Relaxed structures from a DFT study of the bcc Ta(110) / fcc Ir(111) junction

They can include metastable forms and reference structures, such as a clean host or a free molecule. Learned potentials proposed many of the starting structures, and made any amorphous part.

The stack (Ir30Ta25), relaxed in r2SCAN under constraints:
55
Lattice="5.459 0 0 -1.427 7.0548 0 0 0 34" pbc="T T F"
Ta 1.495 0.705 6.5
Ta 4.485 2.116 6.5
Ta 2.016 3.527 6.5
Ta -0.453 4.938 6.5
Ta 2.537 6.349 6.5
Ta 0 0 8.84
Ta 2.99 1.411 8.84
Ta 0.521 2.822 8.84
Ta 3.511 4.233 8.84
Ta 1.042 5.644 8.84
Ta 1.491 0.711 11.175
Ta 4.484 2.117 11.164
Ta 2.019 3.523 11.177
Ta -0.448 4.939 11.175
Ta 2.532 6.344 11.172
Ta 2.976 1.405 13.482
Ta 0.539 2.823 13.502
Ta 3.516 4.226 13.501
Ta 1.047 5.641 13.522
Ta 4.022 7.052 13.492
Ta 1.405 0.65 15.814
Ta -0.442 4.841 15.841
Ta 2.565 6.431 15.839
Ta 4.46 2.114 15.852
Ta 2.088 3.566 15.856
Ir 5.157 0.981 18.124
Ir 2.479 1.052 18.062
Ir 0.927 3.361 18.132
Ir 3.739 3.427 18.116
Ir 2.314 5.668 18.215
Ir -0.39 5.814 18.175
Ir 1.027 1.798 20.37
Ir 3.768 1.831 20.401
Ir 2.336 4.13 20.419
Ir -0.377 4.186 20.404
Ir 0.986 6.535 20.404
Ir 3.681 6.501 20.416
Ir 1.031 0.239 22.621
Ir 3.762 0.251 22.618
Ir -0.342 2.594 22.618
Ir 2.38 2.582 22.62
Ir 0.989 4.947 22.619
Ir 3.712 4.94 22.618
Ir 2.395 1.023 24.814
Ir 5.125 1.023 24.814
Ir 1.01 3.375 24.814
Ir 3.739 3.375 24.814
Ir -0.376 5.726 24.814
Ir 2.353 5.726 24.814
Ir 1.027 1.805 27.032
Ir 3.756 1.805 27.032
Ir -0.359 4.157 27.032
Ir 2.371 4.157 27.032
Ir 0.985 6.508 27.032
Ir 3.715 6.508 27.032

The stack (Ir30Ta25), relaxed in r2SCAN under constraints:
55
Lattice="5.459 0 0 -1.427 7.0548 0 0 0 34" pbc="T T F"
Ta 1.495 0.705 6.5
Ta 4.485 2.116 6.5
Ta 2.016 3.527 6.5
Ta -0.453 4.938 6.5
Ta 2.537 6.349 6.5
Ta 0 0 8.84
Ta 2.99 1.411 8.84
Ta 0.521 2.822 8.84
Ta 3.511 4.233 8.84
Ta 1.042 5.644 8.84
Ta 1.501 0.707 11.175
Ta 4.482 2.113 11.174
Ta 2.015 3.531 11.178
Ta -0.449 4.938 11.165
Ta 2.542 6.342 11.176
Ta 0.011 0 13.494
Ta 2.988 1.402 13.519
Ta 0.525 2.823 13.5
Ta 3.503 4.226 13.494
Ta 1.062 5.643 13.498
Ta 1.477 0.612 15.849
Ta 4.481 2.187 15.829
Ta 1.964 3.493 15.84
Ta 2.648 6.401 15.838
Ta -0.452 4.908 15.859
Ir 0.412 3.661 18.119
Ir 3.209 3.725 18.08
Ir 1.648 6.034 18.128
Ir -1.008 6.112 18.137
Ir 4.533 1.299 18.184
Ir 1.821 1.44 18.202
Ir 0.413 2.133 20.412
Ir 3.18 2.162 20.412
Ir 1.768 4.477 20.377
Ir 4.506 4.516 20.41
Ir 3.071 6.814 20.423
Ir 0.365 6.864 20.404
Ir 0.427 0.569 22.621
Ir 3.162 0.576 22.623
Ir 1.783 2.921 22.627
Ir 4.516 2.932 22.624
Ir 0.404 5.277 22.623
Ir 3.126 5.266 22.623
Ir 1.8 1.356 24.819
Ir 4.53 1.356 24.819
Ir 0.415 3.708 24.819
Ir 3.144 3.708 24.819
Ir -0.971 6.059 24.819
Ir 1.759 6.059 24.819
Ir 0.432 2.138 27.037
Ir 3.162 2.138 27.037
Ir 1.776 4.489 27.037
Ir 4.506 4.489 27.037
Ir 0.391 6.841 27.037
Ir 3.12 6.841 27.037

The stack (Ir30Ta25), relaxed in r2SCAN under constraints:
55
Lattice="5.459 0 0 -1.427 7.0548 0 0 0 34" pbc="T T F"
Ta 1.495 0.705 6.5
Ta 4.485 2.116 6.5
Ta 2.016 3.527 6.5
Ta -0.453 4.938 6.5
Ta 2.537 6.349 6.5
Ta 0 0 8.84
Ta 2.99 1.411 8.84
Ta 0.521 2.822 8.84
Ta 3.511 4.233 8.84
Ta 1.042 5.644 8.84
Ta 1.492 0.703 11.174
Ta 4.482 2.123 11.174
Ta 2.013 3.528 11.164
Ta -0.45 4.935 11.176
Ta 2.542 6.351 11.172
Ta 0.009 0.008 13.514
Ta 2.985 1.409 13.49
Ta 0.506 2.821 13.493
Ta 3.525 4.239 13.493
Ta 1.042 5.64 13.498
Ta 1.531 0.793 15.843
Ta 4.381 2.062 15.83
Ta -0.401 4.967 15.839
Ta 2.553 6.28 15.824
Ta 2.017 3.56 15.852
Ir 2.548 2.384 18.135
Ir -0.113 2.469 18.12
Ir 1.13 4.835 18.11
Ir 3.788 4.773 18.081
Ir 1.134 0.005 18.198
Ir 3.88 0.141 18.17
Ir 1.17 1.634 20.396
Ir 3.927 1.683 20.417
Ir -0.23 4.021 20.372
Ir 2.49 3.98 20.404
Ir 3.812 6.334 20.406
Ir 1.121 6.365 20.403
Ir 2.536 0.874 22.615
Ir 5.26 0.866 22.616
Ir 1.133 3.221 22.616
Ir 3.869 3.231 22.616
Ir -0.248 5.577 22.621
Ir 2.477 5.566 22.617
Ir 1.164 0.088 24.812
Ir 3.893 0.088 24.812
Ir -0.222 2.44 24.812
Ir 2.508 2.44 24.812
Ir 1.122 4.791 24.812
Ir 3.852 4.791 24.812
Ir 1.146 1.658 27.03
Ir 3.876 1.658 27.03
Ir -0.239 4.01 27.03
Ir 2.49 4.01 27.03
Ir 1.105 6.361 27.03
Ir 3.834 6.361 27.03

The stack (Ir30Ta25), relaxed in r2SCAN under constraints:
55
Lattice="5.459 0 0 -1.427 7.0548 0 0 0 34" pbc="T T F"
Ta 1.495 0.705 6.5
Ta 4.485 2.116 6.5
Ta 2.016 3.527 6.5
Ta -0.453 4.938 6.5
Ta 2.537 6.349 6.5
Ta 0 0 8.84
Ta 2.99 1.411 8.84
Ta 0.521 2.822 8.84
Ta 3.511 4.233 8.84
Ta 1.042 5.644 8.84
Ta 1.492 0.711 11.176
Ta 4.483 2.116 11.165
Ta 2.019 3.524 11.177
Ta -0.448 4.94 11.175
Ta 2.533 6.348 11.176
Ta 5.448 0.001 13.494
Ta 2.973 1.41 13.493
Ta 0.536 2.829 13.493
Ta 3.511 4.231 13.501
Ta 1.046 5.651 13.52
Ta 1.396 0.656 15.836
Ta 2.072 3.568 15.842
Ta -0.451 4.869 15.832
Ta 4.484 2.141 15.855
Ta 2.559 6.44 15.853
Ir 2.415 1.043 18.101
Ir 5.073 0.965 18.123
Ir 0.853 3.355 18.08
Ir 3.652 3.416 18.094
Ir 2.241 5.641 18.212
Ir -0.471 5.772 18.175
Ir 3.707 0.213 20.408
Ir 0.999 0.266 20.433
Ir -0.446 2.55 20.411
Ir 2.304 2.599 20.371
Ir 0.88 4.903 20.417
Ir 3.651 4.938 20.418
Ir 2.33 1.014 22.633
Ir 5.055 1.003 22.632
Ir 0.933 3.357 22.626
Ir 3.666 3.361 22.625
Ir -0.445 5.718 22.631
Ir 2.277 5.708 22.632
Ir 0.954 1.791 24.818
Ir 3.684 1.791 24.818
Ir -0.431 4.142 24.818
Ir 2.298 4.142 24.818
Ir 0.913 6.494 24.818
Ir 3.642 6.494 24.818
Ir 0.971 0.221 27.036
Ir 3.701 0.221 27.036
Ir -0.414 2.573 27.036
Ir 2.315 2.573 27.036
Ir 0.93 4.924 27.036
Ir 3.659 4.924 27.036

One of the parted halves (Ta25), relaxed in r2SCAN with the first 10 atoms held:
25
Lattice="5.459 0 0 -1.427 7.0548 0 0 0 34" pbc="T T F"
Ta 1.495 0.705 6.5
Ta 4.485 2.116 6.5
Ta 2.016 3.527 6.5
Ta -0.453 4.938 6.5
Ta 2.537 6.349 6.5
Ta 0 0 8.84
Ta 2.99 1.411 8.84
Ta 0.521 2.822 8.84
Ta 3.511 4.233 8.84
Ta 1.042 5.644 8.84
Ta 1.495 0.705 11.159
Ta 4.485 2.116 11.159
Ta 2.016 3.527 11.159
Ta -0.453 4.938 11.159
Ta 2.537 6.349 11.159
Ta 0 0 13.499
Ta 2.99 1.411 13.499
Ta 0.521 2.822 13.499
Ta 3.511 4.233 13.499
Ta 1.042 5.644 13.499
Ta 1.495 0.705 15.734
Ta 4.485 2.116 15.735
Ta 2.017 3.528 15.734
Ta -0.453 4.938 15.733
Ta 2.537 6.349 15.734

One of the parted halves (Ir30), relaxed in r2SCAN with the first 12 atoms held:
30
Lattice="5.459 0 0 -1.427 7.0548 0 0 0 34" pbc="T T F"
Ir 2.395 1.023 24.814
Ir 5.125 1.023 24.814
Ir 1.01 3.375 24.814
Ir 3.739 3.375 24.814
Ir -0.376 5.726 24.814
Ir 2.353 5.726 24.814
Ir 1.027 1.805 27.032
Ir 3.756 1.805 27.032
Ir -0.359 4.157 27.032
Ir 2.371 4.157 27.032
Ir 0.985 6.508 27.032
Ir 3.715 6.508 27.032
Ir 2.382 1.037 18.219
Ir 5.111 1.037 18.219
Ir 0.995 3.388 18.219
Ir 3.724 3.388 18.219
Ir -0.389 5.739 18.22
Ir 2.341 5.74 18.22
Ir 1.015 1.816 20.389
Ir 3.745 1.815 20.389
Ir -0.371 4.167 20.389
Ir 2.359 4.167 20.389
Ir 0.974 6.519 20.39
Ir 3.703 6.519 20.389
Ir 1.033 0.245 22.606
Ir 3.763 0.244 22.607
Ir -0.353 2.596 22.606
Ir 2.377 2.596 22.606
Ir 0.991 4.947 22.606
Ir 3.721 4.948 22.606
